Relaxed structures: Pm-3m VIr3(110) on Pnma LaCrO3(001)

2 cells of VIr3(110) on 1 of LaCrO3(001), with [1-10] along [100]; the film is strained by +1.8% and +1.8% in the plane and −0.6% along its normal. The learned potential PET-MAD placed the film on the substrate, for up to three pairs of terminations. DFT then relaxed up to 6 Å on each side of the interface, with the rest of the substrate held and the rest of the film rigid, and the same atoms of each slab alone.

The interface (14 Cr, 30 Ir, 14 La, 42 O and 10 V atoms), relaxed in r2SCAN+rVV10:
110
Lattice="5.47 0 0 0 7.74 0 0 0 46.08" pbc="T T F"
O 1.794 0.043 7.098
O 1.793 3.828 7.098
O 5.209 5.806 7.694
La 2.776 1.939 8.033
La 2.721 5.809 8.022
Cr 0.193 3.94 8.107
Cr 0.194 7.673 8.107
O 5.343 1.934 8.166
O 4.014 4.019 9.278
O 4.016 7.591 9.28
O 1.202 4.15 9.707
O 1.204 7.454 9.705
O 2.621 1.935 10.446
Cr 2.744 0.012 10.834
La 0.065 1.936 10.801
Cr 2.744 3.859 10.835
La 5.336 5.805 10.822
O 2.85 5.805 11.183
O 4.228 0.302 12.088
O 4.228 3.567 12.088
O 1.499 0.288 12.354
O 1.499 3.582 12.354
O 0.043 5.805 13.218
Cr 0 0 13.602
La 2.846 1.935 13.575
Cr 0 3.87 13.602
La 2.624 5.805 13.628
O 5.427 1.935 13.986
O 3.971 4.158 14.849
O 3.971 7.452 14.849
O 1.236 4.158 15.111
O 1.236 7.452 15.111
O 2.692 1.935 15.974
La 5.359 5.805 16.332
Cr 2.735 0 16.358
La 0.111 1.935 16.384
Cr 2.735 3.87 16.358
O 2.778 5.805 16.742
O 4.234 0.288 17.605
O 4.234 3.582 17.605
O 1.499 0.288 17.867
O 1.499 3.582 17.867
O 0.043 5.805 18.731
Cr 0 0 19.114
La 2.846 1.935 19.088
Cr 0 3.87 19.114
La 2.624 5.805 19.141
O 5.427 1.935 19.498
O 3.937 4.122 20.309
O 3.937 7.488 20.308
O 1.223 4.121 20.637
O 1.222 7.488 20.636
O 2.698 1.935 21.61
Cr 2.758 3.889 21.847
Cr 2.757 7.721 21.846
La 0.123 1.936 21.908
La 5.369 5.804 21.868
O 2.787 5.805 22.153
O 4.343 0.163 22.982
O 4.346 3.708 22.983
O 1.585 0.134 23.446
O 1.586 3.736 23.448
O 0.07 5.804 24.353
La 2.794 1.935 24.515
Cr 5.461 0.022 24.62
O 0.017 1.935 24.628
Cr 5.465 3.847 24.63
La 2.564 5.805 24.559
O 3.754 3.939 25.54
O 3.751 7.671 25.541
Ir 1.176 0.006 27.226
Ir 1.177 3.865 27.219
V 4.07 3.886 27.288
V 4.088 7.725 27.284
Ir 2.596 1.938 28.357
Ir 5.306 1.938 28.364
Ir 2.592 5.803 28.37
Ir 5.318 5.804 28.364
V 1.243 0.003 29.843
Ir 3.927 0.002 29.827
V 1.25 3.868 29.846
Ir 3.93 3.869 29.828
Ir 2.575 1.936 31.081
Ir 5.324 1.936 31.095
Ir 2.576 5.805 31.082
Ir 5.325 5.806 31.095
Ir 1.222 0.001 32.433
V 3.958 -0.001 32.433
Ir 1.222 3.871 32.433
V 3.958 3.869 32.433
Ir 2.591 1.935 33.768
Ir 5.326 1.934 33.769
Ir 2.591 5.805 33.768
Ir 5.326 5.804 33.769
Ir 3.957 0.001 35.087
V 1.227 3.869 35.141
Ir 3.957 3.871 35.087
V 1.227 7.739 35.141
Ir 2.579 1.932 36.417
Ir 5.336 1.936 36.418
Ir 2.579 5.803 36.417
Ir 5.336 5.806 36.418
Ir 1.224 0.001 37.744
Ir 1.224 3.871 37.744
V 3.965 0.003 37.89
V 3.965 3.873 37.89
Ir 2.659 1.936 38.991
Ir 5.265 1.934 38.995
Ir 2.659 5.806 38.991
Ir 5.265 5.804 38.995

The strained slab of Pm-3m VIr3(110) alone (30 Ir and 10 V atoms), relaxed in r2SCAN+rVV10:
40
Lattice="5.47 0 0 0 7.74 0 0 0 25.6" pbc="T T F"
Ir 1.213 0 6.95
Ir 1.213 3.87 6.95
V 3.949 0.001 7.022
V 3.949 3.871 7.022
Ir 2.601 1.935 8.01
Ir 5.293 1.935 8.009
Ir 2.601 5.805 8.01
Ir 5.293 5.805 8.009
Ir 3.946 0.001 9.441
Ir 3.946 3.871 9.441
V 1.215 0.001 9.461
V 1.215 3.871 9.461
Ir 2.576 1.935 10.756
Ir 5.319 1.935 10.757
Ir 2.576 5.805 10.756
Ir 5.319 5.805 10.757
Ir 1.212 0.001 12.101
V 3.948 0 12.101
Ir 1.212 3.871 12.101
V 3.948 3.87 12.101
Ir 2.581 1.935 13.435
Ir 5.316 1.934 13.437
Ir 2.581 5.805 13.435
Ir 5.316 5.804 13.437
Ir 3.947 0.002 14.755
V 1.217 3.869 14.808
Ir 3.947 3.872 14.755
V 1.217 7.739 14.808
Ir 2.569 1.933 16.084
Ir 5.326 1.936 16.086
Ir 2.569 5.803 16.084
Ir 5.326 5.806 16.086
Ir 1.214 0.002 17.412
Ir 1.214 3.872 17.412
V 3.955 0.003 17.558
V 3.955 3.873 17.558
Ir 2.649 1.936 18.658
Ir 5.255 1.934 18.663
Ir 2.649 5.806 18.658
Ir 5.255 5.804 18.663

The interface (14 Cr, 30 Ir, 14 La, 42 O and 10 V atoms), relaxed in r2SCAN+rVV10:
110
Lattice="5.47 0 0 0 7.74 0 0 0 46.08" pbc="T T F"
O 1.649 0.004 7.051
O 3.454 3.739 7.067
O 0.12 5.613 7.729
Cr 5.076 3.85 8.046
La 2.562 5.69 8.021
La 2.62 1.831 8.1
Cr 0.14 7.607 8.108
O 0.037 2.012 8.232
O 3.946 7.514 8.991
O 1.419 4.057 9.543
O 4.206 4.102 9.687
O 1.152 7.548 9.747
O 2.765 1.885 10.518
La 0.054 2.004 10.832
Cr 2.708 0.004 10.918
Cr 2.751 3.859 10.896
La 5.424 5.774 10.864
O 2.8 5.841 11.225
O 4.273 0.262 12.069
O 4.188 3.568 12.234
O 1.499 0.288 12.403
O 1.499 3.582 12.403
O 0.043 5.805 13.267
La 2.846 1.935 13.624
Cr 0 0 13.65
Cr 0 3.87 13.65
La 2.624 5.805 13.677
O 5.427 1.935 14.034
O 3.971 4.158 14.898
O 3.971 7.452 14.898
O 1.236 4.158 15.159
O 1.236 7.452 15.159
O 2.692 1.935 16.023
Cr 2.735 0 16.407
La 0.111 1.935 16.433
Cr 2.735 3.87 16.407
La 5.359 5.805 16.381
O 2.778 5.805 16.791
O 4.234 0.288 17.654
O 4.234 3.582 17.654
O 1.499 0.288 17.916
O 1.499 3.582 17.916
O 0.043 5.805 18.779
La 2.846 1.935 19.137
Cr 0 0 19.163
Cr 0 3.87 19.163
La 2.624 5.805 19.189
O 5.427 1.935 19.547
O 3.936 4.114 20.358
O 3.935 7.496 20.357
O 1.222 4.13 20.685
O 1.221 7.479 20.684
O 2.675 1.935 21.663
Cr 2.754 3.892 21.896
La 5.367 5.804 21.925
Cr 2.753 7.718 21.894
La 0.115 1.936 21.952
O 2.806 5.805 22.204
O 4.334 0.18 23.033
O 4.337 3.691 23.035
O 1.575 0.11 23.491
O 1.576 3.76 23.494
O 0.037 5.804 24.406
La 2.771 1.935 24.549
La 2.558 5.805 24.617
Cr 5.452 0.021 24.671
O 0.054 1.934 24.678
Cr 5.456 3.847 24.68
O 3.742 3.923 25.587
O 3.739 7.686 25.588
Ir 1.16 0.009 27.276
Ir 1.161 3.863 27.269
V 4.052 3.881 27.336
V 4.07 7.729 27.332
Ir 2.579 1.938 28.408
Ir 5.289 1.937 28.415
Ir 2.576 5.802 28.415
Ir 5.301 5.803 28.409
V 1.226 0 29.892
Ir 3.911 0.001 29.875
V 1.233 3.87 29.894
Ir 3.913 3.87 29.877
Ir 2.559 1.935 31.13
Ir 5.307 1.936 31.144
Ir 2.559 5.805 31.131
Ir 5.308 5.805 31.143
Ir 1.206 0.001 32.482
Ir 1.206 3.871 32.482
V 3.941 3.869 32.482
V 3.941 7.739 32.482
Ir 2.574 1.935 33.816
Ir 5.309 1.934 33.817
Ir 2.574 5.805 33.816
Ir 5.309 5.804 33.817
Ir 3.94 0.001 35.136
Ir 3.94 3.871 35.136
V 1.21 3.869 35.189
V 1.21 7.739 35.189
Ir 2.562 1.932 36.465
Ir 5.319 1.935 36.467
Ir 2.562 5.802 36.465
Ir 5.319 5.805 36.467
Ir 1.207 0.001 37.793
Ir 1.207 3.871 37.793
V 3.948 0.002 37.939
V 3.948 3.872 37.939
Ir 2.642 1.936 39.039
Ir 5.248 1.934 39.044
Ir 2.642 5.806 39.039
Ir 5.248 5.804 39.044

The interface (14 Cr, 30 Ir, 14 La, 42 O and 10 V atoms), relaxed in r2SCAN+rVV10:
110
Lattice="5.47 0 0 0 7.74 0 0 0 46.08" pbc="T T F"
O 1.794 0.043 7.135
O 1.793 3.828 7.135
O 5.209 5.806 7.73
La 2.776 1.939 8.069
Cr 0.193 3.94 8.144
La 2.721 5.809 8.059
Cr 0.194 7.673 8.144
O 5.343 1.934 8.202
O 4.014 4.019 9.314
O 4.016 7.591 9.316
O 1.202 4.15 9.743
O 1.204 7.454 9.741
O 2.621 1.935 10.483
La 0.065 1.936 10.838
Cr 2.744 0.012 10.871
Cr 2.744 3.859 10.872
La 5.336 5.805 10.859
O 2.85 5.805 11.22
O 4.228 0.302 12.125
O 4.228 3.567 12.124
O 1.499 0.288 12.391
O 1.499 3.582 12.391
O 0.043 5.805 13.254
Cr 0 0 13.638
La 2.846 1.935 13.612
Cr 0 3.87 13.638
La 2.624 5.805 13.665
O 5.427 1.935 14.022
O 3.971 4.158 14.886
O 3.971 7.452 14.886
O 1.236 4.158 15.147
O 1.236 7.452 15.147
O 2.692 1.935 16.011
Cr 2.735 0 16.395
La 0.111 1.935 16.421
Cr 2.735 3.87 16.395
La 5.359 5.805 16.368
O 2.778 5.805 16.779
O 4.234 0.288 17.642
O 4.234 3.582 17.642
O 1.499 0.288 17.904
O 1.499 3.582 17.904
O 0.043 5.805 18.767
La 2.846 1.935 19.125
Cr 0 0 19.151
Cr 0 3.87 19.151
La 2.624 5.805 19.177
O 5.427 1.935 19.535
O 3.986 4.145 20.395
O 3.987 7.465 20.396
O 1.243 4.074 20.624
O 1.244 7.537 20.623
O 2.832 1.936 21.671
Cr 2.731 3.893 21.86
La 5.423 5.807 21.929
Cr 2.731 7.718 21.861
La 0.067 1.935 21.973
O 2.646 5.806 22.094
O 4.192 0.017 23.197
O 4.192 3.854 23.197
O 1.437 0.197 23.324
O 1.438 3.675 23.325
La 2.845 1.936 24.412
O 0.172 5.807 24.444
La 2.71 5.805 24.469
O 5.342 1.936 24.631
Cr 0.049 0.014 24.737
Cr 0.049 3.858 24.735
O 2.884 0.002 25.785
O 2.884 3.869 25.795
Ir 1.399 0.014 27.162
Ir 1.393 3.859 27.163
Ir 4.305 3.889 27.199
Ir 4.298 7.724 27.198
V 0.091 1.927 28.368
V 0.149 5.815 28.354
Ir 2.851 1.937 28.55
Ir 2.837 5.806 28.554
Ir 1.49 0.004 29.814
Ir 4.199 0.002 29.824
Ir 1.492 3.87 29.815
Ir 4.195 3.871 29.826
V 2.854 1.938 31.097
V 2.838 5.805 31.098
Ir 0.114 1.937 31.153
Ir 0.113 5.806 31.153
Ir 1.48 0.002 32.464
Ir 4.215 0.001 32.465
Ir 1.48 3.872 32.464
Ir 4.215 3.871 32.465
V 0.112 1.936 33.8
Ir 2.846 1.938 33.8
V 0.112 5.806 33.8
Ir 2.846 5.808 33.8
Ir 1.483 0.002 35.146
Ir 4.209 0.002 35.146
Ir 1.483 3.872 35.146
Ir 4.209 3.872 35.146
Ir 0.112 1.938 36.451
V 2.847 1.936 36.451
Ir 0.112 5.809 36.451
V 2.847 5.806 36.451
Ir 1.465 0.001 37.888
Ir 4.228 0.001 37.885
Ir 1.465 3.87 37.888
Ir 4.228 3.871 37.885
V 0.111 1.937 38.889
V 0.111 5.807 38.889
Ir 2.846 1.937 38.962
Ir 2.846 5.807 38.962

The strained slab of Pm-3m VIr3(110) alone (30 Ir and 10 V atoms), relaxed in r2SCAN+rVV10:
40
Lattice="5.47 0 0 0 7.74 0 0 0 25.6" pbc="T T F"
Ir 1.411 0.001 6.952
Ir 4.28 0.002 6.952
Ir 1.41 3.872 6.952
Ir 4.281 3.871 6.952
V 0.112 1.935 8.074
V 0.107 5.808 8.075
Ir 2.845 1.937 8.196
Ir 2.846 5.807 8.195
Ir 1.493 0.002 9.524
Ir 4.198 0.002 9.524
Ir 1.493 3.872 9.525
Ir 4.198 3.872 9.525
V 2.843 1.937 10.807
V 2.847 5.806 10.807
Ir 0.111 1.937 10.868
Ir 0.11 5.807 10.868
Ir 1.478 0.002 12.162
Ir 4.213 0.001 12.164
Ir 1.478 3.872 12.162
Ir 4.213 3.871 12.164
V 0.11 1.936 13.499
Ir 2.845 1.938 13.499
V 0.11 5.806 13.499
Ir 2.845 5.808 13.499
Ir 1.481 0.002 14.844
Ir 4.207 0.002 14.844
Ir 1.481 3.872 14.844
Ir 4.207 3.872 14.844
Ir 0.111 1.939 16.149
V 2.845 1.937 16.15
Ir 0.111 5.809 16.149
V 2.845 5.807 16.15
Ir 1.463 0.001 17.586
Ir 4.227 0.001 17.584
Ir 1.463 3.871 17.586
Ir 4.227 3.871 17.584
V 0.109 1.937 18.588
V 0.109 5.807 18.588
Ir 2.845 1.938 18.661
Ir 2.845 5.808 18.661
